Relaxed structures from a DFT study of these cases:
- Pt in place of one Al atom in the top plane of the Al/Ru-terminated RuAl(110) surface
- Pt in place of one Al atom 2.1 Å below the Al/Ru-terminated RuAl(110) surface
- Pt in place of one Al atom 4.2 Å below the Al/Ru-terminated RuAl(110) surface

They can include metastable forms, forms that only their symmetry keeps from distorting, and reference structures, such as a clean host or a free molecule. Many lattices were held, and may come from another functional. Learned potentials proposed many of the starting structures, and made any amorphous part.

A slab (35 Al, 1 Pt and 36 Ru atoms), relaxed in rev-vdW-DF2 with the first 24 atoms held:
72
Lattice="8.9748 0 0 -2.9916 8.4615 0 0 0 24.1" pbc="T T F"
Ru 4.487 0 5.5
Al 1.994 0.705 5.5
Ru -0.499 1.41 5.5
Al 5.983 2.115 5.5
Ru 3.49 2.821 5.5
Al 0.997 3.526 5.5
Ru -1.496 4.231 5.5
Al 4.986 4.936 5.5
Ru 2.493 5.641 5.5
Al 0 6.346 5.5
Ru -2.493 7.051 5.5
Al 3.989 7.756 5.5
Al 0 0 7.615
Ru 6.482 0.705 7.615
Al 3.989 1.41 7.615
Ru 1.496 2.115 7.615
Al -0.997 2.821 7.615
Ru 5.485 3.526 7.615
Al 2.992 4.231 7.615
Ru 0.499 4.936 7.615
Al -1.994 5.641 7.615
Ru 4.487 6.346 7.615
Al 1.994 7.051 7.615
Ru -0.499 7.756 7.615
Al 1.994 0.704 9.708
Ru 8.475 1.41 9.722
Al 5.983 2.114 9.711
Ru 3.49 2.82 9.717
Al 0.997 3.527 9.711
Ru -1.494 4.231 9.722
Al 4.987 4.937 9.707
Ru 2.491 5.644 9.73
Al 0 6.346 9.715
Ru -2.493 7.051 9.723
Al 3.99 7.757 9.715
Ru 1.499 8.459 9.73
Ru 6.471 0.705 11.837
Al 3.989 1.43 11.839
Ru 1.494 2.108 11.824
Al -0.996 2.82 11.833
Ru 5.488 3.533 11.824
Al 2.993 4.211 11.839
Ru 0.511 4.936 11.837
Al -1.988 5.647 11.832
Ru 4.478 6.333 11.834
Ru -0.488 7.77 11.835
Al 5.978 8.456 11.832
Al 1.995 7.052 11.863
Al 1.983 0.722 13.928
Ru 8.467 1.409 13.94
Al 5.98 2.136 13.919
Al 1.003 3.505 13.918
Ru -1.484 4.231 13.94
Al 5 4.92 13.928
Al -0.002 6.347 13.915
Ru -2.492 7.051 13.945
Al 3.994 7.755 13.916
Ru 4.483 0.006 13.99
Ru 3.492 2.821 13.963
Ru 2.5 5.635 13.99
Ru 6.503 0.745 15.998
Ru 1.514 2.135 16.038
Ru 5.47 3.507 16.039
Ru 0.481 4.895 15.997
Ru 4.544 6.344 15.999
Ru -0.55 7.758 15.997
Al 8.961 0.024 16.062
Al 3.991 1.358 16.119
Al -0.996 2.82 16.071
Al 2.992 4.284 16.119
Al -1.976 5.616 16.062
Pt 1.997 7.05 16.158

A slab (35 Al, 1 Pt and 36 Ru atoms), relaxed in rev-vdW-DF2 with the first 24 atoms held:
72
Lattice="8.9748 0 0 -2.9916 8.4615 0 0 0 24.1" pbc="T T F"
Ru 4.487 0 5.5
Al 1.994 0.705 5.5
Ru -0.499 1.41 5.5
Al 5.983 2.115 5.5
Ru 3.49 2.821 5.5
Al 0.997 3.526 5.5
Ru -1.496 4.231 5.5
Al 4.986 4.936 5.5
Ru 2.493 5.641 5.5
Al 0 6.346 5.5
Ru -2.493 7.051 5.5
Al 3.989 7.756 5.5
Al 0 0 7.615
Ru 6.482 0.705 7.615
Al 3.989 1.41 7.615
Ru 1.496 2.115 7.615
Al -0.997 2.821 7.615
Ru 5.485 3.526 7.615
Al 2.992 4.231 7.615
Ru 0.499 4.936 7.615
Al -1.994 5.641 7.615
Ru 4.487 6.346 7.615
Al 1.994 7.051 7.615
Ru -0.499 7.756 7.615
Ru 4.493 0.001 9.731
Al 1.996 0.702 9.709
Ru 8.472 1.409 9.728
Al 5.98 2.125 9.7
Ru 3.488 2.821 9.727
Al 0.997 3.526 9.705
Ru -1.493 4.23 9.727
Al 4.99 4.926 9.7
Ru 2.498 5.643 9.727
Al -0.001 6.35 9.709
Ru 6.476 7.05 9.731
Al 3.989 7.756 9.707
Ru 6.479 0.702 11.822
Al 3.984 1.409 11.84
Ru 1.491 2.122 11.824
Al 7.975 2.817 11.842
Ru 5.485 3.525 11.831
Al 2.994 4.233 11.842
Ru 0.504 4.929 11.824
Al -1.989 5.642 11.84
Ru 4.491 6.349 11.822
Ru -0.498 7.756 11.836
Al 8.971 0.003 11.861
Al 1.998 7.048 11.861
Al 1.963 0.727 13.91
Al 5.983 2.101 13.932
Ru 3.492 2.82 13.938
Al 0.998 3.525 13.942
Ru -1.496 4.229 13.938
Al 4.988 4.949 13.932
Al 0.032 6.323 13.91
Ru 4.453 0.011 13.963
Ru -0.495 1.441 13.968
Ru 2.491 5.61 13.968
Ru -2.458 7.04 13.963
Pt 3.989 7.756 14.018
Ru 1.469 2.067 16.029
Ru 5.486 3.525 16.021
Ru 0.527 4.982 16.029
Ru -0.498 7.755 15.977
Ru 6.456 0.823 16.103
Al 3.967 1.431 16.067
Al -0.976 2.882 16.087
Al 2.971 4.167 16.087
Al -1.972 5.619 16.067
Ru 4.513 6.226 16.102
Al 2.071 7.098 16.074
Al 5.907 8.413 16.075

A slab (35 Al, 1 Pt and 36 Ru atoms), relaxed in rev-vdW-DF2 with the first 24 atoms held:
72
Lattice="8.9748 0 0 -2.9916 8.4615 0 0 0 24.1" pbc="T T F"
Ru 4.487 0 5.5
Al 1.994 0.705 5.5
Ru -0.499 1.41 5.5
Al 5.983 2.115 5.5
Ru 3.49 2.821 5.5
Al 0.997 3.526 5.5
Ru -1.496 4.231 5.5
Al 4.986 4.936 5.5
Ru 2.493 5.641 5.5
Al 0 6.346 5.5
Ru -2.493 7.051 5.5
Al 3.989 7.756 5.5
Al 0 0 7.615
Ru 6.482 0.705 7.615
Al 3.989 1.41 7.615
Ru 1.496 2.115 7.615
Al -0.997 2.821 7.615
Ru 5.485 3.526 7.615
Al 2.992 4.231 7.615
Ru 0.499 4.936 7.615
Al -1.994 5.641 7.615
Ru 4.487 6.346 7.615
Al 1.994 7.051 7.615
Ru -0.499 7.756 7.615
Ru 4.487 0 9.724
Al 1.994 0.701 9.717
Ru -0.494 1.408 9.726
Al 5.989 2.115 9.714
Ru 3.498 2.803 9.713
Al 1.003 3.527 9.726
Ru -1.496 4.231 9.739
Al 4.98 4.934 9.727
Ru 2.486 5.659 9.713
Al -0.006 6.347 9.714
Ru 6.477 7.053 9.726
Al 3.99 7.76 9.717
Al 0 0 11.846
Ru 6.486 0.709 11.845
Al -0.971 2.807 11.845
Ru 5.512 3.513 11.849
Ru 0.471 4.948 11.849
Al 6.955 5.654 11.845
Ru -0.502 7.752 11.845
Al 3.99 1.412 11.86
Ru 1.491 2.091 11.851
Pt 2.992 4.231 11.852
Ru 4.492 6.371 11.851
Al 1.994 7.049 11.86
Al 1.004 3.53 13.946
Ru -1.496 4.231 13.934
Al 4.979 4.931 13.946
Ru 4.488 0 13.974
Al 1.997 0.69 13.96
Ru -0.487 1.409 13.952
Al 5.995 2.107 13.956
Ru 3.499 2.799 13.996
Ru 2.485 5.662 13.996
Al -0.012 6.354 13.956
Ru 6.471 7.053 13.952
Al 3.987 7.771 13.96
Ru 1.506 2.121 16.048
Ru 5.47 3.51 16.049
Ru 0.513 4.951 16.049
Ru 4.477 6.341 16.048
Al 0 0 16.071
Ru 6.494 0.722 16.066
Al 3.991 1.37 16.129
Al -0.992 2.835 16.051
Al 2.992 4.231 16.105
Al 6.976 5.627 16.051
Al 1.994 7.091 16.129
Ru -0.509 7.74 16.066
